Relaxed structures from a DFT study of P on Ir's site at the top of the slip by 1/6[11-2] on (111) in Ir (Fm-3m)

They can include metastable forms and reference structures, such as a clean host or a free molecule. Learned potentials proposed many of the starting structures, and made any amorphous part.

A guest at one site (Ir119P), relaxed in r2SCAN with the slip held:
120
Lattice="8.1569 -4.7094 0 0 9.4187 0 -0.571 1.2401 22.2693" pbc="T T T"
Ir 5.44 -1.574 1.074
Ir 1.36 0.787 1.067
Ir 4.078 0.785 1.071
Ir 6.803 0.783 1.074
Ir 0.001 3.139 1.066
Ir 2.718 3.14 1.07
Ir 5.437 3.136 1.075
Ir 1.359 5.494 1.07
Ir 4.075 5.495 1.077
Ir 6.794 5.492 1.071
Ir -0.002 7.853 1.075
Ir 2.72 7.855 1.073
Ir 4.08 -0.785 3.295
Ir 6.81 -0.789 3.293
Ir 0.006 1.573 3.269
Ir 2.715 1.576 3.287
Ir 5.439 1.563 3.294
Ir 1.365 3.921 3.285
Ir 4.065 3.915 3.299
Ir 6.794 3.925 3.297
Ir -0.001 6.28 3.295
Ir 2.713 6.282 3.294
Ir 5.435 6.276 3.298
Ir 1.363 8.646 3.294
Ir 6.835 -2.343 5.508
Ir 2.74 0.038 5.5
Ir 5.453 -0.005 5.512
Ir 4.103 2.364 5.503
Ir 6.812 2.356 5.517
Ir 0.046 4.701 5.499
Ir 2.741 4.724 5.501
Ir 5.45 4.716 5.515
Ir 1.362 7.078 5.512
Ir 4.085 7.074 5.516
Ir 0.032 9.447 5.508
P 1.125 2.233 5.814
Ir 5.433 -1.564 7.735
Ir 1.367 0.778 7.748
Ir 4.082 0.792 7.717
Ir 6.797 0.781 7.734
Ir 2.708 3.134 7.68
Ir 5.441 3.144 7.728
Ir 1.368 5.494 7.716
Ir 4.084 5.494 7.729
Ir 6.79 5.49 7.737
Ir 0.002 7.843 7.735
Ir 2.715 7.851 7.733
Ir -0.003 3.148 7.752
Ir 4.072 -0.783 9.931
Ir 2.726 1.573 9.934
Ir 5.441 1.575 9.932
Ir 1.364 3.928 9.934
Ir 4.066 3.918 9.932
Ir 6.799 3.926 9.936
Ir -0.001 6.274 9.931
Ir 2.725 6.278 9.931
Ir 5.441 6.279 9.937
Ir 6.789 -0.775 9.969
Ir -0.002 1.568 9.954
Ir 1.365 8.624 9.967
Ir 4.867 -1.899 12.259
Ir 7.586 -1.898 12.269
Ir 0.79 0.454 12.268
Ir 3.508 0.456 12.257
Ir 6.224 0.454 12.263
Ir 2.146 2.809 12.254
Ir 4.868 2.814 12.258
Ir 7.586 2.809 12.26
Ir 0.791 5.164 12.258
Ir 3.509 5.162 12.258
Ir 6.227 5.167 12.259
Ir 2.145 7.518 12.262
Ir 7.584 -3.471 14.468
Ir 3.508 -1.115 14.463
Ir 6.225 -1.115 14.468
Ir 2.149 1.24 14.465
Ir 4.867 1.242 14.463
Ir 7.585 1.239 14.463
Ir 0.791 3.597 14.467
Ir 3.508 3.594 14.463
Ir 6.227 3.596 14.464
Ir 2.149 5.949 14.46
Ir 4.867 5.949 14.467
Ir 0.788 8.304 14.47
Ir 6.226 -2.684 16.683
Ir 2.149 -0.33 16.684
Ir 4.867 -0.329 16.683
Ir 7.587 -0.33 16.68
Ir 0.789 2.025 16.679
Ir 3.506 2.026 16.684
Ir 6.226 2.025 16.681
Ir 2.148 4.378 16.681
Ir 4.867 4.379 16.682
Ir 7.586 4.379 16.685
Ir 0.789 6.733 16.682
Ir 3.507 6.735 16.681
Ir 4.866 -1.901 18.903
Ir 7.586 -1.9 18.902
Ir 0.789 0.454 18.904
Ir 3.509 0.455 18.903
Ir 6.226 0.456 18.904
Ir 2.148 2.81 18.903
Ir 4.868 2.809 18.904
Ir 7.585 2.811 18.903
Ir 0.789 5.165 18.903
Ir 3.508 5.165 18.905
Ir 6.225 5.164 18.903
Ir 2.148 7.52 18.903
Ir 7.586 -3.47 21.118
Ir 3.507 -1.115 21.123
Ir 6.226 -1.114 21.118
Ir 2.148 1.24 21.117
Ir 4.861 1.244 21.135
Ir 7.586 1.24 21.116
Ir 0.789 3.595 21.123
Ir 3.509 3.597 21.119
Ir 6.226 3.594 21.123
Ir 2.149 5.949 21.118
Ir 4.871 5.952 21.134
Ir 0.789 8.298 21.136

A guest at one site (Ir119P), relaxed in r2SCAN with the slip held:
120
Lattice="8.1569 -4.7094 0 0 9.4187 0 -0.571 1.2401 22.2693" pbc="T T T"
Ir 5.44 -1.567 1.074
Ir 1.364 0.788 1.117
Ir 4.086 0.775 1.057
Ir 6.801 0.78 1.074
Ir -0.003 3.133 1.092
Ir 2.712 3.148 1.069
Ir 5.444 3.145 1.076
Ir 1.363 5.495 1.075
Ir 4.076 5.499 1.075
Ir 6.795 5.491 1.08
Ir -0.004 7.85 1.078
Ir 2.711 7.849 1.091
P 2.939 1.654 2.979
Ir 4.032 -0.769 3.313
Ir 6.783 -0.779 3.301
Ir -0.019 1.566 3.309
Ir 5.402 1.563 3.308
Ir 1.337 3.895 3.312
Ir 4.045 3.893 3.306
Ir 6.787 3.919 3.297
Ir -0.005 6.274 3.296
Ir 2.717 6.268 3.3
Ir 5.425 6.277 3.296
Ir 1.341 8.625 3.309
Ir 6.798 -2.349 5.52
Ir 2.716 0.002 5.533
Ir 5.425 0.004 5.521
Ir 1.363 2.35 5.527
Ir 4.072 2.351 5.546
Ir 6.8 2.357 5.516
Ir -0.003 4.71 5.518
Ir 2.715 4.695 5.518
Ir 5.441 4.709 5.516
Ir 1.365 7.063 5.52
Ir 4.079 7.063 5.516
Ir 0.013 9.428 5.514
Ir 5.434 -1.569 7.736
Ir 1.363 0.787 7.74
Ir 4.076 0.785 7.745
Ir 6.794 0.789 7.735
Ir -0.003 3.14 7.739
Ir 2.718 3.138 7.742
Ir 5.445 3.144 7.74
Ir 1.359 5.49 7.735
Ir 4.079 5.489 7.734
Ir 6.799 5.498 7.734
Ir 0.004 7.848 7.734
Ir 2.718 7.847 7.74
Ir 4.08 -0.786 9.948
Ir 6.803 -0.789 9.928
Ir -0.001 1.567 9.946
Ir 2.72 1.572 9.941
Ir 5.437 1.57 9.945
Ir 1.36 3.926 9.945
Ir 4.078 3.924 9.945
Ir 6.794 3.924 9.929
Ir 0.001 6.278 9.943
Ir 2.718 6.285 9.927
Ir 5.437 6.281 9.942
Ir 1.357 8.635 9.947
Ir 4.867 -1.901 12.266
Ir 7.586 -1.899 12.263
Ir 0.788 0.455 12.265
Ir 3.506 0.455 12.265
Ir 6.228 0.456 12.261
Ir 2.147 2.809 12.262
Ir 4.868 2.81 12.263
Ir 7.585 2.81 12.261
Ir 0.788 5.166 12.266
Ir 3.509 5.165 12.262
Ir 6.227 5.164 12.262
Ir 2.148 7.52 12.264
Ir 7.584 -3.469 14.468
Ir 3.507 -1.114 14.469
Ir 6.227 -1.115 14.467
Ir 2.147 1.241 14.467
Ir 4.866 1.24 14.469
Ir 7.587 1.24 14.469
Ir 0.789 3.595 14.468
Ir 3.506 3.594 14.466
Ir 6.227 3.595 14.468
Ir 2.148 5.949 14.466
Ir 4.868 5.95 14.47
Ir 0.788 8.303 14.468
Ir 6.226 -2.685 16.685
Ir 2.147 -0.332 16.687
Ir 4.867 -0.328 16.683
Ir 7.584 -0.329 16.686
Ir 0.789 2.025 16.684
Ir 3.507 2.026 16.682
Ir 6.227 2.025 16.683
Ir 2.148 4.379 16.684
Ir 4.869 4.381 16.688
Ir 7.585 4.38 16.683
Ir 0.789 6.734 16.684
Ir 3.508 6.734 16.682
Ir 4.866 -1.899 18.905
Ir 7.585 -1.9 18.906
Ir 0.788 0.455 18.905
Ir 3.505 0.455 18.904
Ir 6.229 0.454 18.904
Ir 2.146 2.81 18.907
Ir 4.866 2.811 18.903
Ir 7.586 2.81 18.905
Ir 0.788 5.163 18.905
Ir 3.507 5.164 18.903
Ir 6.231 5.167 18.913
Ir 2.148 7.521 18.906
Ir 7.583 -3.471 21.121
Ir 3.506 -1.111 21.13
Ir 6.227 -1.119 21.13
Ir 2.149 1.24 21.125
Ir 4.882 1.233 21.098
Ir 7.589 1.239 21.13
Ir 0.787 3.596 21.128
Ir 3.506 3.594 21.116
Ir 6.222 3.592 21.127
Ir 4.861 5.948 21.129
Ir 2.149 5.962 21.103
Ir 0.785 8.308 21.13

A guest at one site (Ir119P), relaxed in r2SCAN with the slip held:
120
Lattice="8.1569 -4.7094 0 0 9.4187 0 -0.571 1.2401 22.2693" pbc="T T T"
P 1.284 0.57 0.759
Ir 6.84 -3.895 1.091
Ir 5.431 -1.566 1.08
Ir 4.075 0.815 1.093
Ir 6.799 0.791 1.077
Ir 0.006 3.158 1.089
Ir 2.727 3.153 1.091
Ir 5.453 3.151 1.082
Ir 1.361 5.506 1.077
Ir 4.083 5.507 1.077
Ir 0.016 7.881 1.087
Ir 2.71 7.895 1.088
Ir 4.067 -0.775 3.296
Ir 6.791 -0.788 3.298
Ir 0.008 1.569 3.312
Ir 2.714 1.571 3.303
Ir 5.439 1.572 3.298
Ir 1.36 3.908 3.292
Ir 4.084 3.922 3.297
Ir 6.807 3.933 3.3
Ir 0.001 6.276 3.293
Ir 2.717 6.276 3.294
Ir 5.437 6.281 3.294
Ir 1.36 8.639 3.323
Ir 6.796 -2.354 5.522
Ir 2.719 0 5.525
Ir 5.435 0.004 5.519
Ir 1.36 2.354 5.523
Ir 4.078 2.355 5.522
Ir 6.803 2.355 5.519
Ir -0.003 4.706 5.516
Ir 2.721 4.707 5.516
Ir 5.442 4.714 5.519
Ir 1.359 7.061 5.525
Ir 4.073 7.064 5.517
Ir 0.001 9.42 5.527
Ir 5.444 -1.572 7.725
Ir 1.36 0.785 7.735
Ir 4.08 0.784 7.742
Ir 6.797 0.785 7.737
Ir 0 3.14 7.74
Ir 2.719 3.142 7.742
Ir 5.43 3.135 7.724
Ir 1.36 5.499 7.725
Ir 4.079 5.494 7.736
Ir 6.797 5.494 7.741
Ir -0.001 7.849 7.742
Ir 2.72 7.849 7.74
Ir 4.077 -0.788 9.941
Ir 6.796 -0.785 9.94
Ir 0.001 1.57 9.94
Ir 2.719 1.57 9.94
Ir 5.44 1.572 9.941
Ir 1.357 3.925 9.94
Ir 4.08 3.924 9.941
Ir 6.798 3.926 9.939
Ir 0.001 6.277 9.94
Ir 2.719 6.279 9.94
Ir 5.437 6.28 9.94
Ir 1.359 8.634 9.941
Ir 4.869 -1.9 12.262
Ir 7.588 -1.899 12.263
Ir 0.787 0.455 12.262
Ir 3.507 0.458 12.266
Ir 6.227 0.455 12.263
Ir 2.149 2.808 12.265
Ir 4.865 2.81 12.264
Ir 7.587 2.81 12.263
Ir 0.788 5.165 12.262
Ir 3.506 5.164 12.262
Ir 6.226 5.165 12.262
Ir 2.148 7.52 12.264
Ir 7.586 -3.469 14.466
Ir 3.508 -1.115 14.467
Ir 6.224 -1.114 14.47
Ir 2.148 1.241 14.467
Ir 4.867 1.24 14.467
Ir 7.586 1.24 14.468
Ir 0.788 3.595 14.467
Ir 3.511 3.597 14.472
Ir 6.226 3.595 14.465
Ir 2.148 5.95 14.467
Ir 4.866 5.95 14.466
Ir 0.788 8.301 14.47
Ir 6.227 -2.683 16.682
Ir 2.147 -0.329 16.681
Ir 4.867 -0.329 16.686
Ir 7.587 -0.33 16.683
Ir 0.789 2.027 16.686
Ir 3.507 2.026 16.683
Ir 6.226 2.025 16.684
Ir 2.148 4.38 16.685
Ir 4.864 4.378 16.682
Ir 7.587 4.38 16.68
Ir 0.789 6.73 16.692
Ir 3.507 6.735 16.683
Ir 4.87 -1.901 18.91
Ir 7.584 -1.9 18.904
Ir 3.518 0.449 18.887
Ir 0.788 0.456 18.896
Ir 6.232 0.456 18.91
Ir 2.15 2.81 18.909
Ir 4.865 2.808 18.91
Ir 7.586 2.815 18.909
Ir 0.788 5.169 18.901
Ir 3.504 5.166 18.912
Ir 6.212 5.155 18.876
Ir 2.15 7.525 18.909
Ir 7.572 -3.473 21.102
Ir 3.513 -1.115 21.126
Ir 6.23 -1.107 21.138
Ir 2.156 1.245 21.125
Ir 4.866 1.237 21.125
Ir 7.588 1.245 21.127
Ir 3.505 3.599 21.143
Ir 6.221 3.594 21.121
Ir 4.867 5.947 21.124
Ir 2.146 5.951 21.129
Ir 0.793 8.297 21.126
Ir 0.791 3.591 21.165

A guest at one site (Ir119P), relaxed in r2SCAN with the slip held:
120
Lattice="8.1569 -4.7094 0 0 9.4187 0 -0.571 1.2401 22.2693" pbc="T T T"
Ir 5.439 -1.57 1.078
Ir 1.361 0.786 1.08
Ir 4.079 0.784 1.082
Ir 6.796 0.785 1.081
Ir -0.003 3.141 1.083
Ir 2.72 3.14 1.081
Ir 5.439 3.139 1.081
Ir 1.359 5.496 1.079
Ir 4.078 5.494 1.08
Ir 6.797 5.493 1.08
Ir -0.001 7.849 1.079
Ir 2.719 7.849 1.083
Ir 4.077 -0.786 3.298
Ir 6.792 -0.783 3.309
Ir -0.001 1.571 3.294
Ir 2.72 1.571 3.304
Ir 5.438 1.572 3.301
Ir 1.359 3.927 3.296
Ir 4.079 3.922 3.299
Ir 6.803 3.926 3.312
Ir -0.001 6.279 3.3
Ir 2.719 6.272 3.311
Ir 5.437 6.278 3.297
Ir 1.36 8.635 3.293
Ir 6.796 -2.362 5.52
Ir 2.721 0.001 5.518
Ir 5.442 -0.001 5.521
Ir 1.358 2.357 5.517
Ir 4.079 2.353 5.525
Ir 6.794 2.352 5.529
Ir 0.003 4.711 5.524
Ir 2.721 4.711 5.521
Ir 5.433 4.708 5.526
Ir 1.357 7.072 5.518
Ir 4.082 7.066 5.524
Ir -0.003 9.417 5.514
Ir 5.445 -1.576 7.741
Ir 1.355 0.792 7.705
Ir 4.062 0.794 7.738
Ir 6.801 0.783 7.745
Ir 0.011 3.133 7.735
Ir 1.368 5.506 7.729
Ir 4.082 5.487 7.744
Ir 6.804 5.487 7.744
Ir 0.006 7.853 7.741
Ir 2.72 7.856 7.734
Ir 2.706 3.134 7.754
Ir 5.424 3.137 7.752
Ir 4.07 -0.815 9.932
Ir 6.771 -0.786 9.946
Ir -0.019 1.611 9.944
Ir 5.385 1.598 9.943
Ir 1.274 3.995 9.887
Ir 2.711 6.285 9.941
Ir 5.43 6.257 9.944
Ir 1.37 8.743 9.933
Ir 4.006 3.916 9.971
Ir 6.797 3.926 9.952
Ir -0.005 6.322 9.954
P 2.996 1.333 10.167
Ir 2.176 2.774 12.051
Ir 4.866 -1.901 12.274
Ir 7.577 -1.888 12.269
Ir 3.524 0.432 12.293
Ir 0.763 0.457 12.268
Ir 6.226 0.459 12.268
Ir 4.877 2.823 12.29
Ir 7.578 2.818 12.277
Ir 0.793 5.165 12.254
Ir 3.502 5.184 12.278
Ir 6.222 5.164 12.275
Ir 2.141 7.525 12.265
Ir 7.588 -3.461 14.475
Ir 3.503 -1.132 14.501
Ir 6.223 -1.111 14.474
Ir 2.146 1.248 14.454
Ir 4.867 1.248 14.485
Ir 7.585 1.238 14.47
Ir 0.797 3.589 14.453
Ir 3.5 3.591 14.466
Ir 6.233 3.6 14.486
Ir 2.142 5.945 14.469
Ir 4.869 5.949 14.475
Ir 0.793 8.305 14.471
Ir 6.227 -2.681 16.691
Ir 2.146 -0.325 16.685
Ir 4.866 -0.328 16.691
Ir 7.592 -0.335 16.679
Ir 0.791 2.025 16.685
Ir 3.505 2.026 16.685
Ir 6.226 2.027 16.692
Ir 2.147 4.378 16.685
Ir 4.863 4.379 16.686
Ir 7.589 4.381 16.691
Ir 0.788 6.732 16.688
Ir 3.506 6.73 16.692
Ir 4.867 -1.9 18.912
Ir 7.585 -1.899 18.912
Ir 0.788 0.456 18.909
Ir 3.509 0.455 18.912
Ir 6.231 0.453 18.907
Ir 2.149 2.81 18.909
Ir 4.866 2.809 18.909
Ir 7.586 2.81 18.911
Ir 0.788 5.165 18.91
Ir 3.506 5.166 18.909
Ir 6.223 5.163 18.907
Ir 2.147 7.522 18.909
Ir 7.585 -3.469 21.13
Ir 3.508 -1.115 21.131
Ir 6.227 -1.115 21.129
Ir 2.148 1.241 21.128
Ir 4.866 1.241 21.13
Ir 7.586 1.24 21.131
Ir 0.789 3.595 21.129
Ir 3.507 3.592 21.129
Ir 6.225 3.595 21.13
Ir 2.148 5.949 21.129
Ir 4.867 5.949 21.131
Ir 0.789 8.305 21.13

A guest at one site (Ir119P), relaxed in r2SCAN with the slip held:
120
Lattice="8.1569 -4.7094 0 0 9.4187 0 -0.571 1.2401 22.2693" pbc="T T T"
Ir 5.432 -1.567 1.082
Ir 1.359 0.784 1.071
Ir 4.079 0.787 1.066
Ir 6.798 0.785 1.071
Ir -0.001 3.141 1.067
Ir 2.72 3.139 1.065
Ir 5.445 3.143 1.085
Ir 1.36 5.489 1.083
Ir 4.079 5.494 1.071
Ir 6.797 5.495 1.066
Ir 0 7.848 1.066
Ir 2.719 7.846 1.066
Ir 4.08 -0.786 3.285
Ir 6.802 -0.784 3.293
Ir 0 1.57 3.286
Ir 2.717 1.568 3.283
Ir 5.433 1.566 3.291
Ir 1.36 3.927 3.285
Ir 4.073 3.923 3.292
Ir 6.798 3.925 3.287
Ir -0.001 6.284 3.292
Ir 2.722 6.282 3.293
Ir 5.441 6.276 3.291
Ir 1.36 8.635 3.285
Ir 6.809 -2.364 5.517
Ir 2.711 0.001 5.489
Ir 5.438 -0.001 5.515
Ir 4.066 2.347 5.511
Ir 1.356 2.351 5.488
Ir 6.793 2.354 5.51
Ir 0.006 4.712 5.512
Ir 2.719 4.71 5.515
Ir 5.435 4.706 5.51
Ir 1.358 7.079 5.517
Ir 4.084 7.069 5.51
Ir 0.007 9.422 5.507
Ir 5.436 -1.567 7.728
Ir 4.015 0.764 7.722
Ir 6.792 0.772 7.727
Ir -0.008 3.121 7.715
Ir 2.675 3.1 7.722
Ir 5.425 3.131 7.718
Ir 1.36 5.49 7.729
Ir 4.065 5.494 7.728
Ir 6.791 5.474 7.705
Ir 2.702 7.844 7.715
Ir -0.019 7.85 7.705
P 1.549 0.91 8.207
Ir 4.073 -0.797 9.939
Ir 6.784 -0.785 9.936
Ir -0.016 1.557 9.921
Ir 5.445 1.568 9.929
Ir 1.347 3.926 9.939
Ir 4.084 3.932 9.931
Ir 6.795 3.922 9.913
Ir -0.002 6.27 9.928
Ir 2.713 6.268 9.936
Ir 5.429 6.283 9.926
Ir 1.344 8.628 9.911
Ir 2.788 1.61 10.029
Ir 7.587 2.811 12.248
Ir 6.227 5.166 12.246
Ir 4.868 -1.901 12.263
Ir 7.589 -1.893 12.268
Ir 3.511 0.442 12.288
Ir 0.79 0.457 12.257
Ir 6.225 0.46 12.258
Ir 2.138 2.819 12.289
Ir 4.861 2.806 12.262
Ir 0.788 5.165 12.264
Ir 3.509 5.161 12.258
Ir 2.154 7.52 12.266
Ir 7.586 -3.471 14.461
Ir 3.509 -1.12 14.48
Ir 6.229 -1.116 14.461
Ir 2.146 1.239 14.473
Ir 4.868 1.24 14.468
Ir 7.585 1.243 14.464
Ir 0.785 3.599 14.479
Ir 3.508 3.596 14.468
Ir 6.228 3.597 14.463
Ir 4.869 5.946 14.464
Ir 2.148 5.953 14.46
Ir 0.786 8.304 14.46
Ir 6.226 -2.685 16.68
Ir 2.148 -0.332 16.682
Ir 4.869 -0.33 16.683
Ir 7.584 -0.328 16.683
Ir 0.787 2.024 16.684
Ir 3.509 2.026 16.681
Ir 6.227 2.025 16.681
Ir 2.148 4.381 16.68
Ir 4.868 4.38 16.683
Ir 7.585 4.379 16.679
Ir 0.788 6.736 16.684
Ir 3.508 6.731 16.683
Ir 4.867 -1.9 18.904
Ir 7.586 -1.9 18.901
Ir 0.788 0.456 18.9
Ir 3.507 0.456 18.904
Ir 6.227 0.457 18.904
Ir 2.147 2.809 18.9
Ir 4.866 2.81 18.904
Ir 7.587 2.81 18.905
Ir 0.789 5.165 18.903
Ir 3.508 5.164 18.904
Ir 6.227 5.165 18.903
Ir 2.148 7.519 18.905
Ir 7.586 -3.469 21.121
Ir 3.508 -1.114 21.121
Ir 6.226 -1.114 21.122
Ir 2.147 1.24 21.121
Ir 4.867 1.24 21.122
Ir 7.586 1.241 21.122
Ir 0.788 3.596 21.12
Ir 3.508 3.595 21.122
Ir 6.225 3.595 21.122
Ir 2.148 5.95 21.121
Ir 4.866 5.949 21.123
Ir 0.788 8.303 21.122

A guest at one site (Ir119P), relaxed in r2SCAN with the slip held:
120
Lattice="8.1569 -4.7094 0 0 9.4187 0 -0.571 1.2401 22.2693" pbc="T T T"
Ir 1.36 5.51 1.048
Ir 5.439 -1.575 1.079
Ir 1.36 0.784 1.078
Ir 4.088 0.78 1.058
Ir 6.8 0.782 1.08
Ir 0 3.141 1.074
Ir 2.718 3.139 1.066
Ir 5.434 3.135 1.076
Ir 4.074 5.491 1.077
Ir 6.795 5.492 1.073
Ir -0.003 7.851 1.081
Ir 2.719 7.851 1.079
Ir 4.081 -0.782 3.296
Ir 6.793 -0.792 3.307
Ir 0.005 1.57 3.334
Ir 2.718 1.562 3.296
Ir 5.441 1.566 3.296
Ir 1.355 3.938 3.274
Ir 4.087 3.924 3.294
Ir 6.794 3.926 3.298
Ir 0.002 6.281 3.295
Ir 2.718 6.285 3.292
Ir 5.435 6.275 3.297
Ir 1.354 8.634 3.312
P 1.513 2.533 5.221
Ir 6.783 -2.371 5.528
Ir 2.69 -0.013 5.532
Ir 5.432 0.003 5.521
Ir 4.034 2.338 5.526
Ir 6.79 2.345 5.52
Ir -0.005 4.656 5.53
Ir 2.7 4.682 5.525
Ir 5.426 4.701 5.517
Ir 1.356 7.046 5.522
Ir 4.074 7.059 5.519
Ir -0.01 9.405 5.53
Ir 5.438 -1.559 7.735
Ir 1.353 0.791 7.735
Ir 4.066 0.787 7.733
Ir 6.798 0.787 7.73
Ir 0.004 3.126 7.746
Ir 5.44 3.145 7.731
Ir 1.355 5.484 7.735
Ir 4.083 5.496 7.731
Ir 6.812 5.501 7.73
Ir 0.007 7.845 7.735
Ir 2.72 7.848 7.735
Ir 2.712 3.135 7.753
Ir 4.073 -0.785 9.942
Ir 6.809 -0.778 9.937
Ir -0.008 1.565 9.947
Ir 2.718 1.57 9.947
Ir 5.438 1.573 9.935
Ir 1.358 3.922 9.949
Ir 4.067 3.92 9.939
Ir 6.8 3.924 9.938
Ir -0.002 6.275 9.943
Ir 2.721 6.276 9.936
Ir 5.44 6.281 9.938
Ir 1.372 8.642 9.937
Ir 6.225 0.448 12.249
Ir 2.14 7.523 12.248
Ir 4.868 -1.902 12.262
Ir 7.585 -1.897 12.268
Ir 0.791 0.454 12.267
Ir 3.509 0.456 12.269
Ir 2.147 2.808 12.265
Ir 4.87 2.812 12.26
Ir 7.585 2.811 12.263
Ir 0.79 5.165 12.268
Ir 3.51 5.165 12.262
Ir 6.227 5.166 12.259
Ir 7.584 -3.47 14.467
Ir 3.506 -1.116 14.464
Ir 6.225 -1.114 14.467
Ir 2.149 1.24 14.47
Ir 4.868 1.242 14.466
Ir 7.583 1.239 14.464
Ir 0.79 3.597 14.467
Ir 3.509 3.595 14.465
Ir 6.227 3.595 14.467
Ir 2.149 5.949 14.465
Ir 4.866 5.949 14.467
Ir 0.788 8.304 14.468
Ir 6.226 -2.683 16.683
Ir 2.148 -0.329 16.684
Ir 4.867 -0.33 16.683
Ir 7.587 -0.33 16.683
Ir 0.787 2.025 16.682
Ir 3.507 2.026 16.685
Ir 6.227 2.024 16.683
Ir 2.147 4.379 16.683
Ir 4.867 4.379 16.684
Ir 7.586 4.38 16.684
Ir 0.788 6.734 16.682
Ir 3.507 6.735 16.683
Ir 4.866 -1.901 18.905
Ir 7.585 -1.899 18.905
Ir 0.788 0.453 18.908
Ir 3.508 0.456 18.905
Ir 6.224 0.456 18.906
Ir 2.148 2.811 18.902
Ir 4.868 2.81 18.904
Ir 7.586 2.81 18.904
Ir 0.789 5.165 18.905
Ir 3.51 5.166 18.909
Ir 6.225 5.165 18.904
Ir 2.148 7.519 18.902
Ir 7.586 -3.47 21.125
Ir 3.507 -1.115 21.123
Ir 6.227 -1.115 21.124
Ir 2.147 1.24 21.123
Ir 4.866 1.24 21.127
Ir 7.585 1.239 21.122
Ir 0.787 3.593 21.127
Ir 3.507 3.595 21.121
Ir 6.226 3.594 21.124
Ir 2.148 5.948 21.122
Ir 4.872 5.952 21.132
Ir 0.789 8.308 21.123

A guest at one site (Ir119P), relaxed in r2SCAN with the slip held:
120
Lattice="8.1569 -4.7094 0 0 9.4187 0 -0.571 1.2401 22.2693" pbc="T T T"
Ir 4.071 0.789 1.048
Ir 5.442 -1.571 1.074
Ir 1.362 0.791 1.06
Ir 6.799 0.781 1.074
Ir 0.015 3.132 1.077
Ir 2.715 3.135 1.068
Ir 5.425 3.135 1.072
Ir 1.365 5.498 1.071
Ir 4.078 5.496 1.071
Ir 6.797 5.488 1.071
Ir -0.001 7.848 1.074
Ir 2.717 7.862 1.07
Ir 4.054 -0.757 3.284
Ir 6.785 -0.777 3.291
Ir -0.019 1.585 3.279
Ir 5.393 1.586 3.284
Ir 1.344 3.939 3.278
Ir 4.045 3.934 3.276
Ir 6.788 3.92 3.288
Ir -0.008 6.292 3.292
Ir 2.716 6.296 3.287
Ir 5.431 6.281 3.291
Ir 1.348 8.682 3.276
P 2.905 1.406 3.59
Ir 6.797 -2.351 5.512
Ir 2.715 -0.013 5.532
Ir 5.445 -0.003 5.517
Ir 1.365 2.354 5.476
Ir 4.08 2.364 5.519
Ir 6.8 2.358 5.515
Ir -0.004 4.709 5.511
Ir 2.711 4.708 5.497
Ir 5.439 4.706 5.515
Ir 1.362 7.066 5.516
Ir 4.078 7.057 5.517
Ir -0.004 9.426 5.501
Ir 5.434 -1.568 7.728
Ir 1.361 0.785 7.73
Ir 4.077 0.784 7.741
Ir 6.793 0.789 7.728
Ir -0.005 3.14 7.733
Ir 2.717 3.14 7.727
Ir 5.452 3.147 7.749
Ir 1.358 5.493 7.725
Ir 4.077 5.491 7.725
Ir 6.799 5.499 7.728
Ir 0.002 7.851 7.727
Ir 2.718 7.834 7.758
Ir 4.08 -0.786 9.941
Ir 6.804 -0.787 9.925
Ir 0 1.568 9.937
Ir 2.719 1.573 9.933
Ir 5.437 1.57 9.938
Ir 1.358 3.925 9.935
Ir 4.075 3.924 9.936
Ir 6.793 3.924 9.933
Ir 0.003 6.279 9.937
Ir 2.721 6.276 9.936
Ir 5.437 6.28 9.936
Ir 1.356 8.638 9.939
Ir 4.868 -1.899 12.259
Ir 7.586 -1.899 12.258
Ir 0.787 0.456 12.258
Ir 3.506 0.455 12.258
Ir 6.228 0.454 12.256
Ir 2.147 2.808 12.259
Ir 4.869 2.81 12.258
Ir 7.586 2.81 12.256
Ir 0.788 5.166 12.259
Ir 3.506 5.165 12.255
Ir 6.226 5.164 12.26
Ir 2.147 7.52 12.262
Ir 7.585 -3.469 14.464
Ir 3.507 -1.115 14.464
Ir 6.227 -1.115 14.464
Ir 2.148 1.241 14.46
Ir 4.866 1.241 14.463
Ir 7.586 1.24 14.464
Ir 0.789 3.595 14.461
Ir 3.505 3.593 14.46
Ir 6.227 3.595 14.464
Ir 2.148 5.948 14.463
Ir 4.868 5.95 14.464
Ir 0.789 8.303 14.464
Ir 6.226 -2.685 16.681
Ir 2.147 -0.331 16.68
Ir 4.868 -0.329 16.679
Ir 7.585 -0.329 16.681
Ir 0.789 2.025 16.679
Ir 3.508 2.024 16.678
Ir 6.226 2.024 16.679
Ir 2.147 4.38 16.678
Ir 4.867 4.38 16.68
Ir 7.585 4.38 16.679
Ir 0.789 6.735 16.68
Ir 3.508 6.735 16.679
Ir 4.867 -1.9 18.9
Ir 7.584 -1.899 18.896
Ir 0.789 0.454 18.895
Ir 3.506 0.455 18.895
Ir 6.222 0.458 18.911
Ir 2.147 2.811 18.901
Ir 4.868 2.811 18.896
Ir 7.586 2.81 18.9
Ir 0.788 5.165 18.896
Ir 3.508 5.164 18.895
Ir 6.232 5.168 18.913
Ir 2.148 7.512 18.913
Ir 7.585 -3.47 21.117
Ir 3.509 -1.109 21.121
Ir 6.228 -1.119 21.123
Ir 2.149 1.242 21.113
Ir 4.871 1.238 21.115
Ir 7.59 1.241 21.123
Ir 0.789 3.595 21.117
Ir 3.506 3.594 21.116
Ir 6.223 3.591 21.121
Ir 2.149 5.95 21.118
Ir 4.862 5.948 21.121
Ir 0.787 8.31 21.121
